Relaxed structures from a DFT study of Si on O's site in HfZrO4 (P21)

They can include metastable forms and reference structures, such as a clean host or a free molecule. Learned potentials proposed many of the starting structures, and made any amorphous part.

A periodic cell (Hf32O127SiZr32, charge +4), relaxed in r2SCAN:
192
Lattice="10.1016 -10.1551 -0.0009 -10.1016 -10.1551 0.0009 -10.097 0 -10.5312" pbc="T T T"
Hf -19.285 -10.357 -10.471
Hf -13.971 -15.231 -10.375
Hf -8.986 -15.141 -10.409
Hf -13.928 -10.212 -10.355
Hf -8.929 -10.159 -10.359
Hf -3.879 -10.152 -10.365
Hf -8.923 -5.089 -10.372
Hf -13.944 -4.988 -10.321
O -7.926 -11.996 -9.843
O -2.889 -11.995 -9.838
O -12.954 -11.945 -9.837
O -12.979 -6.889 -9.848
O -7.883 -6.865 -9.822
O -2.791 -6.861 -9.826
O -7.93 -1.761 -9.798
O -7.692 -17.498 -9.719
Si -17.301 -8.923 -9.437
O -10.317 -13.943 -9.339
O -5.248 -13.926 -9.302
O -10.321 -8.89 -9.325
O -5.228 -8.872 -9.325
O -0.055 -8.906 -9.288
O -15.613 -8.841 -9.29
O -10.287 -3.815 -9.328
O -5.238 -3.799 -9.342
O -5.208 -16.448 -9.213
O -0.244 -11.452 -9.156
O -10.169 -16.48 -9.141
O -15.322 -11.408 -9.078
O -10.292 -11.419 -9.127
O -5.24 -11.4 -9.123
O -10.286 -6.351 -9.129
O -5.202 -6.341 -9.144
O -7.965 -14.609 -8.641
O -12.99 -14.522 -8.623
O -2.864 -14.507 -8.613
O -7.949 -9.457 -8.613
O -13.103 -9.43 -8.604
O -2.863 -9.447 -8.62
O -7.933 -4.353 -8.61
Zr -13.948 -12.736 -8.054
Zr -8.918 -12.683 -8.062
Zr -8.916 -7.618 -8.067
Zr -3.853 -7.607 -8.068
Zr -8.932 -2.561 -8.057
Zr -3.884 -12.663 -8.044
Zr -13.93 -7.564 -8.04
Zr -9.017 -17.669 -7.901
Zr -11.296 -15.21 -7.739
Zr -6.238 -15.202 -7.731
Zr -1.206 -10.158 -7.704
Zr -11.293 -10.137 -7.732
Zr -6.236 -10.134 -7.729
Zr -11.258 -5.066 -7.725
Zr -6.233 -5.093 -7.749
Zr -16.185 -10.311 -7.472
O -7.221 -17.053 -7.178
O -12.265 -11.974 -7.196
O -7.206 -11.997 -7.199
O -2.158 -11.975 -7.179
O -12.263 -6.907 -7.187
O -7.203 -6.919 -7.183
O -2.103 -6.927 -7.21
O -7.209 -1.857 -7.137
O -9.918 -13.963 -6.684
O -4.859 -13.964 -6.665
O -9.921 -8.887 -6.672
O -4.853 -8.887 -6.668
O 0.199 -8.883 -6.653
O -9.909 -3.813 -6.654
O -4.886 -3.822 -6.673
O -14.916 -8.898 -6.604
O -4.862 -16.5 -6.497
O -9.907 -11.411 -6.476
O -4.863 -11.423 -6.459
O 0.207 -11.423 -6.481
O -4.827 -6.353 -6.49
O -9.911 -6.349 -6.458
O -9.918 -16.477 -6.44
O -4.817 -1.327 -6.379
O -7.249 -14.482 -5.99
O -2.192 -14.495 -5.969
O -12.284 -9.418 -5.959
O -2.19 -9.414 -5.958
O 2.817 -9.406 -6.032
O -2.211 -4.318 -6.002
O -7.246 -9.417 -5.947
O -7.248 -4.376 -5.949
Hf -6.209 -17.757 -5.418
Hf -11.268 -12.687 -5.445
Hf -6.223 -12.699 -5.443
Hf -1.176 -12.701 -5.429
Hf -11.263 -7.623 -5.422
Hf -6.213 -7.612 -5.443
Hf -1.17 -7.623 -5.414
Hf -6.26 -2.608 -5.383
Hf -8.905 -15.222 -5.084
Hf -3.871 -15.228 -5.105
Hf -8.918 -10.163 -5.099
Hf -3.875 -10.164 -5.107
Hf 1.159 -10.167 -5.069
Hf -8.94 -5.093 -5.085
Hf -3.877 -5.068 -5.122
Hf -13.938 -10.14 -5.035
O -2.845 -17.031 -4.565
O -2.859 -11.969 -4.568
O -7.886 -11.95 -4.56
O 2.193 -11.95 -4.554
O -2.835 -6.86 -4.594
O 2.21 -6.879 -4.569
O -7.897 -6.889 -4.536
O -2.813 -1.767 -4.541
O -5.238 -13.955 -4.069
O -10.271 -8.883 -4.063
O -5.233 -8.887 -4.065
O -0.196 -8.888 -4.057
O -5.229 -3.81 -4.062
O -0.188 -3.814 -4.088
O -0.201 -13.966 -4.049
O 4.845 -8.877 -4.043
O -5.233 -16.49 -3.883
O -10.267 -11.431 -3.871
O -0.193 -11.419 -3.873
O -0.158 -6.355 -3.871
O -5.236 -6.339 -3.904
O -0.174 -16.51 -3.847
O -5.234 -11.418 -3.844
O 4.873 -11.427 -3.841
O -7.925 -14.521 -3.361
O 2.166 -14.498 -3.351
O 2.165 -9.459 -3.359
O -2.885 -4.377 -3.361
O -2.895 -19.573 -3.325
O -2.895 -14.543 -3.34
O -7.921 -9.453 -3.276
O -2.895 -9.454 -3.349
Zr -3.801 -7.598 -2.886
Zr -3.875 -17.734 -2.791
Zr -8.913 -12.723 -2.826
Zr -3.854 -12.701 -2.799
Zr 1.175 -12.668 -2.803
Zr -8.914 -7.619 -2.807
Zr 1.2 -7.619 -2.785
Zr -3.868 -2.528 -2.795
Zr -6.222 -15.221 -2.465
Zr -1.196 -15.238 -2.468
Zr -11.317 -10.171 -2.512
Zr -6.205 -10.181 -2.507
Zr -1.177 -10.142 -2.465
Zr 3.877 -10.148 -2.451
Zr -1.17 -5.099 -2.503
Zr -6.215 -4.996 -2.532
O -2.099 -6.975 -1.963
O -2.122 -17.087 -1.907
O -2.166 -11.98 -1.919
O 2.892 -12.02 -1.917
O -7.26 -11.927 -1.884
O -7.146 -6.891 -1.912
O 2.906 -6.9 -1.922
O -2.201 -1.829 -1.911
O 0.202 -13.97 -1.385
O -4.878 -13.94 -1.399
O -9.918 -8.95 -1.424
O 0.185 -8.896 -1.392
O 5.256 -8.873 -1.394
O -4.9 -8.815 -1.365
O -4.65 -6.197 -1.358
O -4.885 -3.752 -1.39
O 0.176 -3.843 -1.425
O 0.099 -1.372 -1.264
O -4.84 -16.487 -1.213
O 0.264 -16.541 -1.172
O -4.886 -11.395 -1.183
O 0.192 -11.426 -1.21
O 5.228 -11.397 -1.185
O 0.21 -6.361 -1.198
O 2.896 -14.604 -0.677
O -2.193 -14.484 -0.711
O 7.953 -9.453 -0.668
O -2.208 -9.442 -0.689
O 2.85 -9.415 -0.699
O -2.192 -4.375 -0.726
O 2.835 -4.302 -0.712
O -7.312 -9.471 -0.474
Hf -5.928 -7.336 -0.409
Hf -1.158 -17.804 -0.169
Hf -6.243 -12.697 -0.158
Hf -1.175 -12.674 -0.18
Hf 3.88 -12.679 -0.161
Hf -1.166 -7.615 -0.175
Hf 3.883 -7.618 -0.167
Hf -1.258 -2.624 -0.179

A periodic cell (Hf16O63SiZr16, charge +4), relaxed in r2SCAN:
96
Lattice="-0.0046 0 10.5321 10.0993 0 5.2652 -0.0023 10.1551 5.266" pbc="T T T"
Zr 1.111 2.841 2.366
Si 1.556 0.191 3.251
O 2.881 3.19 3.319
O 0.336 1.304 3.696
O 5.207 1.284 3.903
O 0.156 6.333 3.876
O 0.165 3.826 4.016
O 2.692 0.569 4.468
O 2.835 5.823 4.527
O 7.903 0.751 4.576
Hf 3.882 2.598 5.102
Hf 6.201 0.038 5.444
Hf 1.167 5.057 5.403
O 2.157 3.221 5.931
O 7.21 3.266 5.935
O 2.236 8.381 5.943
O 10.05 1.328 6.432
O 4.788 1.281 6.465
O 4.848 6.346 6.456
O 4.821 3.827 6.612
O 2.154 5.734 7.149
O 7.162 0.773 7.17
O 7.181 5.763 7.156
O 2.199 0.739 7.305
Zr 1.246 7.541 7.633
Zr 6.201 2.614 7.708
Zr 6.278 7.569 7.718
Zr 1.16 2.617 7.754
Zr 4.152 10.075 8.003
Zr 3.88 5.098 8.06
Zr 8.866 5.115 8.067
O 2.967 8.342 8.542
O 7.941 3.237 8.595
O 2.895 3.263 8.607
O 7.947 8.315 8.609
O 0.164 1.279 9.097
O 0.167 6.446 9.112
O 5.229 6.368 9.139
O 5.271 1.286 9.154
O 0.557 9.112 9.174
O 5.246 3.837 9.293
O 0.191 3.861 9.288
O 5.304 8.904 9.299
O 8.008 0.714 9.805
O 7.865 5.844 9.814
O 2.829 5.885 9.796
O 2.863 0.738 9.957
Hf 3.875 2.561 10.346
Hf 8.89 2.565 10.365
Hf 3.888 7.622 10.351
Hf 8.901 7.615 10.365
Hf 1.151 5.148 10.634
Hf 6.275 0.019 10.67
Hf 6.198 5.094 10.686
Hf 1.185 10.081 11.107
O 2.176 3.3 11.193
O 7.241 3.271 11.216
O 2.218 8.307 11.304
O 7.289 8.439 11.28
O 4.84 6.368 11.734
O 9.92 6.358 11.707
O 4.822 1.267 11.752
O 9.88 1.282 11.751
O 4.861 3.813 11.903
O 9.891 3.829 11.897
O 4.882 8.905 11.923
O 9.947 8.907 11.914
O 7.208 5.812 12.427
O 7.157 0.712 12.454
O 2.095 5.675 12.466
Zr 6.226 2.581 12.993
Zr 6.242 7.619 12.984
Zr 1.206 7.528 13.063
Zr 8.779 10.153 13.214
Zr 3.869 5.078 13.309
Zr 8.913 5.118 13.293
Zr 8.85 0.015 13.35
Zr 3.939 10.154 13.382
O 7.931 3.28 13.86
O 2.905 8.338 13.882
O 8.041 8.347 13.872
O 5.232 6.348 14.377
O 5.216 3.82 14.563
O 0.18 8.877 14.578
O 5.296 8.89 14.575
O 7.89 5.848 15.09
Hf 8.91 2.567 15.59
Hf 3.897 7.598 15.596
Hf 8.879 7.563 15.642
Hf 6.198 5.077 15.928
Hf 1.122 10.111 15.86
O 7.282 8.37 16.492
O 9.903 6.375 16.995
O 9.816 3.9 17.104
O 4.954 8.863 17.143
O 9.915 8.858 17.226

A periodic cell (Hf16O63SiZr16, charge +4), relaxed in r2SCAN:
96
Lattice="-0.0046 0 10.5321 10.0993 0 5.2652 -0.0023 10.1551 5.266" pbc="T T T"
Zr 1.114 2.749 2.413
Si 1.641 0.024 3.282
O 2.877 3.177 3.337
O 0.378 1.214 3.768
O 5.231 1.295 3.931
O 0.138 6.31 3.873
O 0.161 3.784 4.031
O 2.714 0.578 4.516
O 2.815 5.807 4.535
O 7.899 0.726 4.608
Hf 3.865 2.582 5.122
Hf 1.151 5.033 5.406
Hf 6.196 0.018 5.472
O 2.145 3.212 5.958
O 7.205 3.261 5.957
O 2.198 8.338 5.956
O 4.783 1.269 6.485
O 10.027 1.293 6.47
O 4.828 6.337 6.466
O 4.81 3.812 6.633
O 2.14 5.726 7.149
O 7.166 0.747 7.193
O 7.166 5.752 7.176
O 2.171 0.744 7.324
Zr 1.181 7.484 7.633
Zr 6.193 2.591 7.722
Zr 6.261 7.559 7.726
Zr 1.136 2.613 7.786
Zr 8.812 0 7.989
Zr 4.183 10.131 8.007
Zr 3.867 5.085 8.066
Zr 8.857 5.085 8.069
O 7.933 3.211 8.614
O 2.87 3.274 8.641
O 7.921 8.309 8.622
O 2.814 8.539 8.562
O 0.155 1.267 9.134
O 0.125 6.402 9.112
O 5.185 6.374 9.142
O 5.251 1.278 9.166
O 0.489 9.047 9.209
O 0.17 3.841 9.32
O 5.231 3.834 9.306
O 5.252 8.898 9.313
O 7.997 0.708 9.836
O 7.844 5.825 9.817
O 2.77 5.948 9.768
O 2.845 0.73 9.981
Hf 3.862 2.557 10.364
Hf 8.874 2.558 10.39
Hf 3.851 7.64 10.381
Hf 8.877 7.597 10.369
Hf 6.267 0.003 10.679
Hf 1.139 5.126 10.662
Hf 6.174 5.1 10.695
Hf 1.136 10.123 11.113
O 2.171 3.291 11.232
O 7.231 3.278 11.236
O 2.195 8.341 11.322
O 7.245 8.393 11.272
O 9.889 6.327 11.709
O 4.809 6.377 11.732
O 4.83 1.282 11.756
O 9.84 1.289 11.801
O 4.847 3.818 11.913
O 9.879 3.818 11.918
O 4.861 8.9 11.947
O 9.909 8.871 11.928
O 7.173 5.793 12.446
O 7.126 0.693 12.483
O 2.101 5.704 12.458
Zr 6.22 2.593 13.007
Zr 6.225 7.616 13.007
Zr 1.182 7.536 13.064
Zr 3.849 5.072 13.321
Zr 8.874 5.089 13.314
Zr 8.831 0.011 13.378
Zr 3.913 10.146 13.398
O 7.924 3.253 13.887
O 2.876 8.338 13.901
O 8.013 8.347 13.882
O 5.205 6.343 14.386
O 5.204 3.816 14.58
O 0.158 8.863 14.592
O 5.269 8.883 14.597
O 7.862 5.848 15.1
Hf 8.905 2.545 15.629
Hf 3.869 7.588 15.609
Hf 8.877 7.57 15.642
Hf 6.184 5.07 15.944
Hf 1.112 10.082 15.892
O 7.263 8.352 16.498
O 9.886 6.359 16.995
O 9.832 3.859 17.145
O 4.925 8.858 17.168
O 9.891 8.863 17.235

A periodic cell (Hf16O63SiZr16, charge +3, atomic moments summing to 0.6 μB), relaxed in r2SCAN:
96
Lattice="-0.0046 0 10.5321 10.0993 0 5.2652 -0.0023 10.1551 5.266" pbc="T T T"
Zr 1.161 2.885 2.385
Si 1.573 0.348 3.061
O 2.909 3.241 3.362
O 0.316 1.274 3.726
O 5.199 1.285 3.914
O 0.158 6.342 3.892
O 0.167 3.836 4.044
O 2.666 0.516 4.379
O 2.835 5.835 4.54
O 7.911 0.735 4.593
Hf 3.908 2.624 5.122
Hf 1.169 5.088 5.443
Hf 6.212 0.03 5.461
O 2.177 3.249 5.946
O 7.21 3.252 5.938
O 2.22 8.392 5.94
O 4.794 1.284 6.467
O 10.066 1.325 6.462
O 4.866 6.343 6.451
O 4.834 3.831 6.625
O 2.193 0.725 7.232
O 7.171 0.755 7.184
O 2.161 5.791 7.165
O 7.193 5.752 7.165
Zr 1.17 2.591 7.742
Zr 6.209 2.605 7.721
Zr 6.292 7.558 7.712
Zr 1.218 7.656 7.681
Zr 4.163 10.053 8.022
Zr 3.911 0.004 8.108
Zr 3.862 5.114 8.06
Zr 8.883 5.116 8.072
O 7.947 3.239 8.598
O 2.9 3.251 8.599
O 3.016 8.249 8.552
O 7.952 8.304 8.609
O 0.164 1.272 9.101
O 5.257 1.282 9.149
O 0.191 6.406 9.111
O 5.242 6.36 9.141
O 0.2 3.838 9.292
O 5.248 3.828 9.304
O 5.319 8.904 9.3
O 0.303 8.986 9.329
O 7.979 0.737 9.821
O 2.854 5.835 9.835
O 7.87 5.823 9.82
O 2.842 0.743 9.931
Hf 3.876 2.557 10.35
Hf 8.89 2.577 10.372
Hf 3.881 7.608 10.352
Hf 8.894 7.611 10.375
Hf 1.14 5.146 10.633
Hf 6.27 0.007 10.67
Hf 6.196 5.091 10.693
Hf 1.136 10.057 11.007
O 2.19 3.314 11.194
O 7.242 3.271 11.229
O 2.199 8.288 11.286
O 7.236 8.396 11.252
O 9.872 1.276 11.738
O 4.83 6.355 11.742
O 9.911 6.366 11.735
O 4.824 1.25 11.751
O 4.862 3.804 11.915
O 9.901 3.824 11.91
O 4.857 8.907 11.922
O 9.855 8.891 11.875
O 7.199 5.8 12.435
O 7.148 0.702 12.474
O 2.073 5.653 12.492
Zr 6.228 2.575 13.001
Zr 6.218 7.618 12.985
Zr 1.199 7.542 13.066
Zr 3.869 5.086 13.322
Zr 8.918 5.12 13.306
Zr 8.795 10.132 13.259
Zr 8.857 0.011 13.352
O 7.936 3.263 13.871
O 2.901 8.334 13.877
O 7.969 8.344 13.862
O 5.23 6.351 14.386
O 5.242 3.829 14.573
O 0.18 8.878 14.585
O 5.27 8.891 14.585
O 7.911 5.853 15.084
Hf 8.921 2.562 15.605
Hf 3.885 7.598 15.611
Hf 8.942 7.621 15.618
Hf 6.233 5.087 15.929
Hf 1.11 10.11 15.873
O 7.303 8.377 16.492
O 9.902 6.393 16.995
O 9.805 3.9 17.096
O 4.955 8.849 17.151
O 9.921 8.866 17.268

A periodic cell (Hf16O63SiZr16, charge +6), relaxed in r2SCAN:
96
Lattice="-0.0046 0 10.5321 10.0993 0 5.2652 -0.0023 10.1551 5.266" pbc="T T T"
O 2.124 0.719 1.834
Zr 1.292 2.695 2.412
Zr 4.013 0.019 2.672
O 2.913 3.317 3.373
O 0.045 6.194 3.797
O 5.09 1.267 3.865
O 0.195 3.669 3.986
O 2.208 0.781 4.337
Hf 3.863 2.592 5.12
Hf 1.118 5.006 5.321
Hf 6.192 0.013 5.397
O 2.154 3.252 5.924
O 7.271 3.363 5.973
O 2.334 8.171 6.055
O 4.803 1.233 6.402
O 4.836 6.319 6.42
O 4.827 3.784 6.597
O 2.21 5.59 7.005
O 7.193 0.853 7.062
O 7.201 5.819 7.126
O 0.311 9.211 7.091
O 2.265 0.86 7.272
Zr 1.149 2.62 7.715
Zr 6.217 2.574 7.677
Zr 1.388 7.243 7.746
Zr 6.226 7.571 7.716
Zr 8.84 4.937 7.932
Zr 3.916 5.025 8.014
Zr 3.962 0.037 8.086
O 10.096 1.193 8.346
Si 1.205 10.058 8.391
O 7.886 3.227 8.619
O 2.844 3.34 8.645
O 2.492 8.782 8.575
O 7.731 8.425 8.769
O 5.304 1.272 9.101
O 5.163 6.342 9.125
O 0.088 6.431 9.105
O 0.174 3.871 9.21
O 0.174 1.241 9.273
O 5.228 3.812 9.262
O 5.073 8.893 9.317
O 2.627 6.162 9.506
O 0.165 9.179 9.551
O 7.792 5.775 9.683
O 7.917 0.677 9.77
O 2.965 0.797 9.838
Hf 3.895 2.547 10.318
Hf 8.857 2.478 10.322
Hf 8.748 7.428 10.313
Hf 3.884 7.596 10.399
Hf 6.194 5.019 10.646
Hf 1.17 5.075 10.59
O 7.246 3.245 11.204
O 2.263 3.359 11.207
Hf 1.21 10.009 11.184
O 2.327 8.339 11.455
O 7.538 8.622 11.474
O 4.867 1.267 11.714
O 4.837 6.334 11.683
O 9.97 6.45 11.694
O 9.883 1.238 11.774
O 9.859 3.851 11.841
O 4.901 3.79 11.902
O 4.964 8.859 11.933
O 2.211 5.743 12.294
O 7.269 5.904 12.266
O 7.201 0.704 12.459
Zr 6.229 2.521 12.981
Zr 6.216 7.566 12.99
Zr 1.247 7.378 13.145
Zr 8.561 9.912 13.23
Zr 3.896 5.043 13.272
Zr 8.891 5.161 13.259
O 7.899 3.358 13.827
O 7.911 8.186 13.992
O 2.62 8.64 14.123
O 5.21 6.311 14.335
O 5.237 3.793 14.572
O 5.242 8.858 14.571
O 2.682 5.994 14.848
O 0.016 8.752 14.804
O 7.802 0.894 15.055
O 7.885 5.81 15.058
Hf 8.835 2.64 15.445
Hf 3.934 7.545 15.575
Hf 8.928 7.584 15.723
Hf 1.483 9.785 15.729
Hf 6.235 5.069 15.909
Hf 6.26 10.14 15.971
O 7.289 8.376 16.563
O 9.928 6.226 16.951
O 9.903 3.62 17.065
O 4.889 8.864 17.189
O 9.966 8.747 17.447
Zr 8.865 10.124 18.713

A periodic cell (Hf32O127SiZr32, charge +6), relaxed in r2SCAN:
192
Lattice="10.1016 -10.1551 -0.0009 -10.1016 -10.1551 0.0009 -10.097 0 -10.5312" pbc="T T T"
Hf -13.968 -15.242 -10.378
Hf -8.921 -15.237 -10.369
Hf -13.944 -10.168 -10.362
Hf -8.935 -5.12 -10.437
Hf -8.92 -10.158 -10.32
Hf -3.902 -10.101 -10.349
Hf -14.009 -5.111 -10.336
O -7.949 -6.936 -9.856
O -7.837 -16.985 -9.801
O -12.955 -11.96 -9.799
O -7.87 -11.939 -9.761
O -12.943 -6.872 -9.788
O -2.861 -6.825 -9.823
O -7.796 -2.027 -9.758
O -2.542 -11.689 -9.569
O -10.296 -14.019 -9.32
O -5.245 -13.954 -9.303
O -15.336 -8.877 -9.325
O -10.308 -8.876 -9.298
O -5.266 -8.879 -9.313
O -5.243 -3.819 -9.307
O -10.211 -3.686 -9.331
O -10.298 -16.654 -9.163
O -5.201 -16.494 -9.087
O -15.313 -11.438 -9.097
O -10.284 -11.446 -9.064
O -5.144 -11.415 -9.106
O -10.303 -6.287 -9.137
O -5.255 -6.345 -9.135
O 0.288 -11.069 -8.785
O -7.982 -19.586 -8.745
O -2.847 -14.443 -8.662
O -2.879 -9.261 -8.688
O -7.895 -4.588 -8.685
O -7.959 -14.577 -8.586
O -12.992 -14.514 -8.607
O -13.028 -9.458 -8.564
O -7.954 -9.428 -8.567
Zr -8.93 -7.582 -8.055
Zr -3.908 -7.572 -8.053
Zr -8.78 -17.579 -8.046
Zr -13.92 -12.72 -8.041
Zr -8.914 -12.708 -8.02
Zr -3.937 -12.732 -8.015
Zr -13.932 -7.604 -8.025
Zr -8.723 -2.921 -8.003
Zr -1.549 -10.416 -7.828
Zr -16.173 -10.107 -7.823
Zr -11.3 -15.26 -7.741
Zr -6.219 -15.192 -7.702
Zr -6.259 -10.152 -7.711
Zr -11.272 -10.136 -7.696
Zr -11.323 -5.062 -7.701
Zr -6.158 -5.129 -7.71
Si 1.199 -10.235 -7.496
O -0.018 -8.944 -7.515
O -7.624 -1.337 -7.279
O -7.2 -11.996 -7.152
O -2.211 -6.857 -7.156
O -7.128 -17.003 -7.12
O -2.194 -12.135 -7.051
O -12.302 -11.934 -7.134
O -12.256 -6.867 -7.149
O -7.223 -6.873 -7.139
O -9.937 -14.002 -6.664
O -4.876 -8.883 -6.663
O -4.856 -13.96 -6.634
O -15.115 -8.856 -6.617
O -9.931 -8.866 -6.614
O -4.891 -3.799 -6.624
O -10.007 -3.735 -6.634
O -9.882 -16.59 -6.467
O -9.898 -6.303 -6.462
O -5.018 -1.242 -6.456
O -4.809 -16.479 -6.427
O -9.914 -11.43 -6.407
O -4.841 -11.428 -6.431
O -4.878 -6.336 -6.44
O 0.156 -11.12 -6.335
O 2.166 -9.32 -6.286
O -7.44 -4.005 -6.214
O -7.255 -14.468 -5.956
O -2.217 -9.445 -6.036
O -2.214 -4.314 -5.997
O -2.184 -14.507 -5.905
O -12.352 -9.356 -5.949
O -7.259 -9.419 -5.932
Hf -1.244 -7.658 -5.481
Hf -6.161 -17.651 -5.354
Hf -11.285 -12.704 -5.419
Hf -6.239 -12.686 -5.39
Hf -11.256 -7.6 -5.397
Hf -6.243 -7.639 -5.41
Hf -1.178 -12.704 -5.322
Hf -6.174 -2.562 -5.335
Hf -8.931 -15.232 -5.093
Hf -3.85 -15.216 -5.056
Hf -3.892 -10.153 -5.068
Hf -8.935 -5.076 -5.074
Hf -3.85 -5.082 -5.09
Hf -13.949 -10.174 -5.047
Hf -8.935 -10.149 -5.041
Hf 1.223 -10.26 -4.712
O -2.801 -6.862 -4.561
O -2.87 -1.805 -4.552
O -2.834 -17.023 -4.507
O 2.275 -11.961 -4.458
O -7.885 -11.926 -4.477
O -2.823 -11.918 -4.497
O -7.87 -6.808 -4.529
O 2.239 -6.819 -4.53
O -0.18 -8.893 -4.124
O 4.848 -8.889 -4.069
O -5.261 -3.822 -4.07
O -0.204 -3.811 -4.069
O -5.241 -13.963 -4.046
O -0.164 -13.978 -4.029
O -10.316 -8.878 -3.977
O -5.233 -8.88 -4.048
O -5.222 -16.506 -3.858
O -0.16 -16.493 -3.861
O -0.175 -6.353 -3.883
O -10.292 -11.426 -3.785
O -5.238 -11.427 -3.823
O 4.884 -11.435 -3.808
O -5.195 -6.346 -3.847
O -0.143 -11.486 -3.717
O -7.94 -14.477 -3.355
O 2.219 -14.508 -3.398
O -2.859 -9.422 -3.36
O -2.903 -4.368 -3.351
O -2.903 -19.628 -3.299
O -2.873 -14.487 -3.327
O -7.927 -9.388 -3.315
O 2.287 -9.338 -3.311
Zr -3.874 -17.776 -2.798
Zr -8.953 -12.72 -2.792
Zr -3.858 -12.682 -2.774
Zr -8.912 -7.608 -2.752
Zr -3.846 -7.608 -2.786
Zr 1.167 -7.576 -2.785
Zr -3.876 -2.553 -2.764
Zr 1.233 -12.77 -2.663
Zr -6.248 -15.243 -2.474
Zr -1.18 -15.21 -2.473
Zr -6.189 -10.096 -2.471
Zr -6.219 -5.096 -2.458
Zr -1.201 -5.125 -2.523
Zr -1.22 -10.165 -2.398
Zr 3.928 -10.155 -2.389
Zr -11.284 -10.144 -2.389
O -2.162 -17.042 -1.91
O -2.181 -11.961 -1.85
O 2.905 -11.944 -1.867
O -7.208 -6.878 -1.883
O -2.157 -6.924 -1.9
O 2.867 -6.88 -1.899
O -2.236 -1.806 -1.855
O -7.452 -11.711 -1.686
O -4.878 -13.978 -1.41
O 0.162 -13.989 -1.374
O -4.805 -8.877 -1.393
O 0.189 -8.904 -1.414
O 5.26 -8.889 -1.367
O 0.127 -3.866 -1.428
O -4.896 -3.817 -1.384
O -4.861 -16.511 -1.208
O 0.196 -16.502 -1.217
O -4.887 -11.43 -1.198
O -9.865 -8.931 -1.212
O 0.181 -6.373 -1.219
O -4.842 -6.34 -1.188
O 0.2 -11.455 -1.113
O 5.28 -11.439 -1.135
O 0.067 -1.364 -1.104
O 2.831 -4.31 -0.756
O -2.209 -14.497 -0.703
O 2.795 -14.429 -0.727
O -2.187 -9.417 -0.657
O 2.863 -9.43 -0.672
O 7.918 -9.35 -0.659
O -7.139 -9.339 -0.7
O -2.265 -4.352 -0.734
Hf -1.253 -17.705 -0.258
Hf -6.142 -12.774 -0.18
Hf -6.18 -7.582 -0.167
Hf 3.844 -7.62 -0.158
Hf -1.292 -2.678 -0.211
Hf -1.175 -12.707 -0.118
Hf 3.864 -12.685 -0.143
Hf -8.591 -10.528 -0.1
Hf -1.169 -7.618 -0.146

A periodic cell (Hf16O63SiZr16, charge +6), relaxed in r2SCAN:
96
Lattice="-0.0046 0 10.5321 10.0993 0 5.2652 -0.0023 10.1551 5.266" pbc="T T T"
O 2.337 0.984 2.239
Zr 0.913 2.566 2.604
O 4.51 1.464 3.434
O 2.816 3.232 3.36
O 0.167 6.332 3.916
O 0.2 1.211 3.992
O 0.156 3.81 4.126
O 2.83 5.846 4.57
Hf 3.932 2.663 5.262
Hf 1.18 5.083 5.487
O 7.307 3.328 6.037
O 2.198 3.357 5.97
O 4.919 1.175 6.204
O 2.45 8.708 6.23
O 9.949 1.256 6.521
O 4.883 6.31 6.515
O 2.296 0.891 6.795
O 4.884 3.759 6.752
O 7.278 0.688 7.151
O 7.267 5.835 7.203
O 2.224 5.933 7.152
Zr 1.131 2.51 7.724
Zr 6.331 2.497 7.709
Zr 1.134 7.588 7.795
Zr 6.324 7.573 7.776
Zr 3.804 9.711 7.864
Zr 8.919 5.088 8.1
Zr 3.896 5.156 8.082
O 2.784 3.386 8.55
O 7.965 3.238 8.658
O 2.757 8.324 8.843
O 7.903 8.393 8.753
O 5.127 1.198 8.913
O 0.039 1.239 9.147
O 0.221 6.31 9.189
O 5.25 6.392 9.192
O 5.166 8.975 9.325
O 0.251 3.768 9.392
O 5.26 3.793 9.355
O 0.15 8.831 9.397
O 2.635 0.793 9.516
O 7.84 0.778 9.813
O 2.867 5.804 9.868
O 7.883 5.811 9.854
Hf 3.83 2.447 9.956
Hf 8.865 2.54 10.433
Hf 8.966 7.577 10.422
Hf 3.891 7.557 10.459
Hf 1.133 0.007 10.667
Hf 6.271 5.04 10.724
Hf 1.175 5.102 10.703
Hf 6.323 9.984 10.759
Hf 0.958 10.028 10.851
O 7.183 3.23 11.343
O 7.317 8.309 11.326
O 2.439 2.998 11.426
O 2.279 8.471 11.403
O 4.533 1.196 11.538
O 9.789 1.22 11.817
O 4.858 6.209 11.79
O 9.914 6.338 11.798
O 9.912 3.78 11.975
O 4.924 8.758 11.962
O 9.982 8.879 11.96
O 4.741 3.533 12.233
O 7.044 0.669 12.452
O 7.221 5.734 12.482
O 2.182 5.764 12.459
Si 3.58 2.271 12.656
Zr 1.191 7.548 13.069
Zr 6.279 7.538 13.074
Zr 6.406 2.469 13.169
Zr 3.775 10.016 13.175
Zr 8.941 5.093 13.369
Zr 3.886 5.157 13.405
Zr 8.9 10.092 13.384
O 7.94 8.316 13.923
O 7.989 3.327 13.952
O 2.848 8.31 13.988
O 5.243 6.34 14.473
O 5.212 8.863 14.598
O 5.251 3.794 14.722
O 0.199 8.885 14.667
O 7.596 0.968 14.944
O 7.895 5.832 15.109
Hf 8.941 2.565 15.659
Hf 3.904 7.593 15.663
Hf 8.889 7.554 15.682
Hf 6.21 10.119 15.907
Hf 6.254 5.072 16.016
O 7.318 8.42 16.55
O 9.94 6.341 17.034
O 9.947 3.826 17.198
O 5.006 8.774 17.154
O 9.916 8.86 17.296
Zr 8.805 10.148 18.633
